Relaxed surfaces of FeMoF6 (P4122)

Miller indices refer to the conventional cell with roughly a = 7.5 Å, c = 10.7 Å. A slab's termination, or an adsorbate's site, needn't be the most stable one. Unless it was free, the lattice is the bulk crystal's, which may come from another functional.

A (101) slab (48 F, 8 Fe and 8 Mo atoms, net moment 16 μB), relaxed in r2SCAN+U with the first 26 atoms held:
64
Lattice="7.567 0 0 0 13.1029 0 0 0 27.1089" pbc="T T F"
F 0.496 2.985 11.265
F 5.736 7.085 11.316
F 4.265 9.545 11.254
F 7.149 9.459 11.276
Fe 0 1.121 11.584
Mo 3.784 1.128 11.574
Fe 1.832 4.363 11.633
Mo 5.747 10.914 11.633
Fe 0 7.604 11.681
Mo 3.784 7.597 11.691
F 5.736 1.641 11.949
F 3.234 5.649 12.031
F 0.496 5.741 12
F 1.831 8.122 12.05
F 4.265 12.284 12.012
F 7.149 12.37 11.989
F 0.418 1.357 13.468
F 1.83 3.824 13.494
F 7.071 7.924 13.544
F 3.302 1.364 13.556
F 4.333 7.925 13.641
F 5.737 10.305 13.594
Mo 1.82 2.178 14.721
Fe 5.735 8.729 14.721
F 5.737 7.154 15.849
F 4.333 9.533 15.802
F 6.008 13.094 6.888
F 2.892 7.171 7.202
F 0.371 5.742 7.456
Mo 1.746 6.487 8.453
Fe 5.741 0.027 8.638
F 4.262 0.833 9.584
F 7.129 0.871 9.718
F 1.858 4.956 9.661
F 3.2 7.259 9.717
F 0.52 7.369 9.68
F 5.719 11.468 9.651
F 1.837 0.593 11.219
F 3.227 3.074 11.178
F 0.336 3.024 15.793
F 7.1 9.534 15.771
F 1.761 0.576 15.949
F 3.264 3.045 15.989
F 2.018 9.34 17.268
F 3.279 11.829 17.293
F 4.359 5.303 17.429
F 5.584 2.738 17.466
F 7.122 5.166 17.574
Fe 0.075 9.992 17.599
Fe 0.035 3.226 17.745
Mo 3.798 9.974 17.731
Mo 5.779 6.629 17.834
Fe 1.823 0.104 17.903
Mo 3.794 3.319 17.921
F 7.143 8.005 18.041
F 5.656 10.507 17.964
F 1.964 3.942 18.123
F 4.325 8.016 18.164
F 3.261 1.442 18.338
F 0.711 11.642 18.323
F 0.497 1.536 18.49
F 3.333 10.263 19.5
F 5.772 6.222 19.626
F 4.242 3.657 19.686

A (101) slab (48 F, 8 Fe and 8 Mo atoms, net moment 16 μB), relaxed in r2SCAN+U with the first 26 atoms held:
64
Lattice="7.567 0 0 0 13.1029 0 0 0 27.1089" pbc="T T F"
F 0.496 2.985 11.265
F 5.736 7.085 11.316
F 4.265 9.545 11.254
F 7.149 9.459 11.276
Fe 0 1.121 11.584
Mo 3.784 1.128 11.574
Fe 1.832 4.363 11.633
Mo 5.747 10.914 11.633
Fe 0 7.604 11.681
Mo 3.784 7.597 11.691
F 5.736 1.641 11.949
F 3.234 5.649 12.031
F 0.496 5.741 12
F 1.831 8.122 12.05
F 4.265 12.284 12.012
F 7.149 12.37 11.989
F 0.418 1.357 13.468
F 1.83 3.824 13.494
F 7.071 7.924 13.544
F 3.302 1.364 13.556
F 4.333 7.925 13.641
F 5.737 10.305 13.594
Mo 1.82 2.178 14.721
Fe 5.735 8.729 14.721
F 5.737 7.154 15.849
F 4.333 9.533 15.802
F 5.94 12.995 6.886
F 2.894 7.161 7.199
F 0.368 5.742 7.457
Mo 1.745 6.488 8.454
Fe 5.741 0.027 8.639
F 4.265 0.836 9.583
F 7.126 0.869 9.712
F 1.858 4.955 9.657
F 3.198 7.261 9.716
F 0.518 7.369 9.684
F 5.724 11.465 9.652
F 1.835 0.594 11.216
F 3.229 3.071 11.175
F 0.332 3.009 15.793
F 7.096 9.541 15.768
F 1.759 0.562 15.937
F 3.26 3.033 15.999
F 2.018 9.339 17.264
F 3.282 11.832 17.303
F 4.346 5.275 17.449
F 5.578 2.722 17.476
F 7.12 5.151 17.581
Fe 0.068 9.964 17.611
Fe 0.026 3.223 17.747
Mo 3.797 9.966 17.733
Mo 5.773 6.619 17.842
Fe 1.826 0.093 17.875
Mo 3.79 3.304 17.935
F 5.652 10.499 17.973
F 1.958 3.918 18.136
F 7.143 8.01 18.063
F 4.312 8.014 18.162
F 3.252 1.415 18.339
F 0.707 11.645 18.283
F 0.499 1.507 18.449
F 3.321 10.257 19.498
F 5.766 6.209 19.642
F 4.232 3.62 19.704
